Relaxed point defects in Na3BN2 (P21/c)

Each is one defect in a periodic cell, named by the atoms that it adds and removes. Nearby atoms may have rearranged, and its site needn't be the most stable one. Unless it was free, the lattice is the bulk crystal's, which may come from another functional.

One N vacancy (B16N31Na48, net moment 1 μB), relaxed in r2SCAN:
95
Lattice="-2.8427 7.8869 7.2836 2.8427 7.8869 -7.2836 -17.043 0 14.5636" pbc="T T T"
N 1.744 5.673 -4.59
Na -0.279 7.731 -2.758
N -2.52 8.493 -2.032
Na -0.921 10.19 -1.369
B -0.729 5.352 -1.306
N 0.357 13.962 -0.956
N 0.299 6.143 -0.943
Na -4.232 8.178 -0.07
Na -1.45 7.675 0.049
Na -1.853 4.405 0.877
Na -1.686 11.967 0.9
B -4.965 10.433 1.287
Na -4.708 5.666 1.376
N -3.955 3.415 1.627
N -3.936 11.233 1.634
N -3.157 7.347 1.985
Na -2.362 1.662 2.256
Na -2.342 9.545 2.294
B -2.129 6.577 2.389
B -2.133 14.359 2.369
N -6.727 5.762 2.715
N -1.1 5.801 2.768
Na -5.378 8.083 2.763
Na -5.615 3.698 3.583
Na -5.648 11.576 3.575
Na -2.843 4.225 3.705
Na -2.869 12.082 3.704
Na -8.798 7.729 4.532
Na -3.103 7.735 4.564
N -7.405 10.071 4.576
B -6.383 1.42 4.921
B -6.376 9.277 4.93
Na -6.135 6.256 5.001
Na -6.174 14.144 4.988
N -11.033 8.488 5.292
N -5.355 8.473 5.285
N -4.6 12.443 5.624
N -4.586 4.527 5.665
Na -9.452 10.184 5.921
Na -3.805 10.199 5.924
B -3.533 5.301 5.995
B -9.235 5.35 6.03
N -8.186 6.138 6.334
Na -6.784 3.772 6.427
Na -6.819 11.653 6.365
N -8.208 14.057 6.351
Na -12.709 8.082 7.222
Na -7.045 8.132 7.226
Na -4.326 7.453 7.31
Na -9.939 7.641 7.354
Na -9.933 12.119 8.127
N -8.843 1.758 8.224
Na -10.225 4.08 8.182
N -8.772 9.604 8.22
Na -13.241 5.577 8.649
Na -7.581 5.578 8.65
B -7.772 10.436 8.567
N -12.456 3.338 8.915
N -11.647 7.31 9.305
N -5.999 7.282 9.315
Na -10.881 1.62 9.563
B -10.639 6.481 9.644
Na -10.842 9.553 9.552
B -10.644 14.383 9.639
N -9.621 5.666 9.977
Na -8.215 8.035 10.038
Na -13.896 7.994 10.054
Na -14.162 3.685 10.857
Na -14.212 11.625 10.894
Na -11.385 4.169 10.962
Na -11.251 12.206 11.147
Na -11.647 7.746 11.811
N -15.935 10.098 11.859
N -10.256 10.114 11.881
B -14.898 1.406 12.219
B -14.913 9.292 12.205
Na -14.691 6.228 12.293
Na -14.656 14.146 12.312
N -13.897 8.475 12.553
N -13.057 4.541 12.874
N -13.099 12.429 12.97
B -12.057 5.37 13.232
Na -12.31 10.193 13.205
Na -15.327 3.74 13.687
Na -15.327 11.663 13.691
Na -15.597 8.107 14.514
Na -12.816 7.646 14.625
N -17.338 1.406 15.431
N -17.353 9.629 15.501
B -16.962 2.602 15.734
B -16.32 10.419 15.848
Na -16.155 5.504 15.921
N -14.539 7.262 16.573
Na -16.749 8.033 17.322
N -18.771 10.087 19.152
